Relaxed surfaces of LiPdTe (F-43m)

Miller indices refer to the conventional cell with roughly a = 6.2 Å. A slab's termination, or an adsorbate's site, needn't be the most stable one. Unless it was free, the lattice is the bulk crystal's, which may come from another functional.

A (111) slab (2 Li, 2 Pd and 2 Te atoms), relaxed in RPBE with the first 4 atoms held:
6
Lattice="4.4587 0 0 -2.2293 3.8613 0 0 0 19.7407" pbc="T T F"
Pd 2.229 1.287 8.05
Li 0 0 8.96
Te 2.229 1.287 10.78
Pd 0 0 11.691
Te 0 2.574 7.223
Li 0 2.574 12.165

A (111) slab (2 Li, 2 Pd and 2 Te atoms), relaxed in RPBE with the first 3 atoms held:
6
Lattice="4.4587 0 0 -2.2293 3.8613 0 0 0 19.7407" pbc="T T F"
Te 0 2.574 5.973
Pd 2.229 1.287 6.8
Li 0 0 7.71
Te 2.229 1.287 9.754
Pd 0 0 10.365
Li 0 2.574 11.078

A (111) slab (2 Li, 2 Pd and 2 Te atoms), relaxed in RPBE with the first 3 atoms held:
6
Lattice="4.4587 0 0 -2.2293 3.8613 0 0 0 19.7407" pbc="T T F"
Li 0 2.574 6.326
Pd 0 0 6.8
Te 2.229 1.287 7.71
Li 0 0 9.587
Pd 2.229 1.287 10.516
Te 0 2.574 11.32

A (111) slab with H added as an adsorbate (1 H, 6 Li, 6 Pd and 6 Te atoms), relaxed in RPBE with the first 9 atoms held:
19
Lattice="0 7.7226 0 -6.688 3.8613 0 0 0 19.7407" pbc="T T F"
Te -4.459 2.574 5.973
Te 0 2.574 5.973
Te -2.229 6.436 5.973
Pd -2.229 1.287 6.8
Pd -4.459 5.148 6.8
Pd 0 5.148 6.8
Li 0 0 7.71
Li -2.229 3.861 7.71
Li -4.459 7.723 7.71
Te -4.488 5.097 9.636
Te -2.2 8.958 9.636
Te 0 5.182 9.704
Pd -2.228 3.827 10.249
Pd -4.46 7.689 10.249
Pd 0 7.694 10.643
Li 0 2.524 11.141
Li -2.254 6.403 11.061
Li -4.434 10.264 11.061
H 0 0.766 12.083

A (111) slab with H added as an adsorbate (1 H, 6 Li, 6 Pd and 6 Te atoms), relaxed in RPBE with the first 9 atoms held:
19
Lattice="0 7.7226 0 -6.688 3.8613 0 0 0 19.7407" pbc="T T F"
Li -4.459 2.574 6.326
Li 0 2.574 6.326
Li -2.229 6.436 6.326
Pd 0 0 6.8
Pd -2.229 3.861 6.8
Pd -4.459 7.723 6.8
Te -2.229 1.287 7.71
Te -4.459 5.148 7.71
Te 0 5.148 7.71
Li -6.673 3.87 9.574
Li -2.244 3.87 9.574
Li -4.459 7.706 9.574
Pd -2.229 1.287 10.473
Pd 0 5.148 10.473
Pd -4.459 5.148 10.627
Te -0.058 2.608 11.323
Te -2.172 6.469 11.323
Te -4.459 10.23 11.323
H -4.459 5.148 12.176

A (111) slab with S added as an adsorbate (6 Li, 6 Pd, 1 S and 6 Te atoms), relaxed in RPBE with the first 9 atoms held:
19
Lattice="0 7.7226 0 -6.688 3.8613 0 0 0 19.7407" pbc="T T F"
Te -4.459 2.574 5.973
Te 0 2.574 5.973
Te -2.229 6.436 5.973
Pd -2.229 1.287 6.8
Pd -4.459 5.148 6.8
Pd 0 5.148 6.8
Li 0 0 7.71
Li -2.229 3.861 7.71
Li -4.459 7.723 7.71
Te -2.232 1.289 9.615
Te 0 5.145 9.615
Te -4.456 5.15 9.615
Pd -2.229 3.861 10.309
Pd -4.459 7.723 10.309
Pd 0 0 10.366
Li 0 2.209 11.782
Li -4.775 2.757 11.782
Li -1.913 6.618 11.782
S 0 0 12.788

A (111) slab with S added as an adsorbate (6 Li, 6 Pd, 1 S and 6 Te atoms), relaxed in RPBE with the first 9 atoms held:
19
Lattice="0 7.7226 0 -6.688 3.8613 0 0 0 19.7407" pbc="T T F"
Te -4.459 2.574 5.973
Te 0 2.574 5.973
Te -2.229 6.436 5.973
Pd -2.229 1.287 6.8
Pd -4.459 5.148 6.8
Pd 0 5.148 6.8
Li 0 0 7.71
Li -2.229 3.861 7.71
Li -4.459 7.723 7.71
Te -2.279 1.316 9.488
Te -4.553 5.138 9.73
Te -0.038 5.236 9.73
Pd -2.274 3.904 10.248
Pd -4.518 7.739 10.248
Pd -0.1 0.058 10.593
Li -4.388 2.534 11.209
Li -0.118 2.615 11.447
Li -2.324 6.518 11.447
S -1.578 0.911 12.326

A (111) slab with S added as an adsorbate (6 Li, 6 Pd, 1 S and 6 Te atoms), relaxed in RPBE with the first 9 atoms held:
19
Lattice="0 7.7226 0 -6.688 3.8613 0 0 0 19.7407" pbc="T T F"
Te -4.459 2.574 5.973
Te 0 2.574 5.973
Te -2.229 6.436 5.973
Pd -2.229 1.287 6.8
Pd -4.459 5.148 6.8
Pd 0 5.148 6.8
Li 0 0 7.71
Li -2.229 3.861 7.71
Li -4.459 7.723 7.71
Li 0 2.574 8.82
Te -4.161 4.976 9.661
Te 0 5.492 9.661
Te -2.527 8.838 9.661
Pd 0 0.339 10.495
Pd -1.935 3.692 10.495
Pd -4.753 7.553 10.495
Li -4.459 2.574 11.209
Li -2.229 6.436 11.209
S 0 2.574 11.468

A (111) slab (6 Li, 6 Pd and 6 Te atoms), relaxed in RPBE with the first 9 atoms held:
18
Lattice="0 7.7226 0 -6.688 3.8613 0 0 0 19.7407" pbc="T T F"
Te -4.459 2.574 5.973
Te 0 2.574 5.973
Te -2.229 6.436 5.973
Pd -2.229 1.287 6.8
Pd -4.459 5.148 6.8
Pd 0 5.148 6.8
Li 0 0 7.71
Li -2.229 3.861 7.71
Li -4.459 7.723 7.71
Te -2.246 1.297 9.725
Te -4.476 5.158 9.726
Te -0.017 5.158 9.726
Pd -0.018 0.01 10.342
Pd -2.247 3.871 10.342
Pd -4.476 7.733 10.342
Li -4.476 2.584 11.019
Li -0.018 2.585 11.019
Li -2.247 6.446 11.019
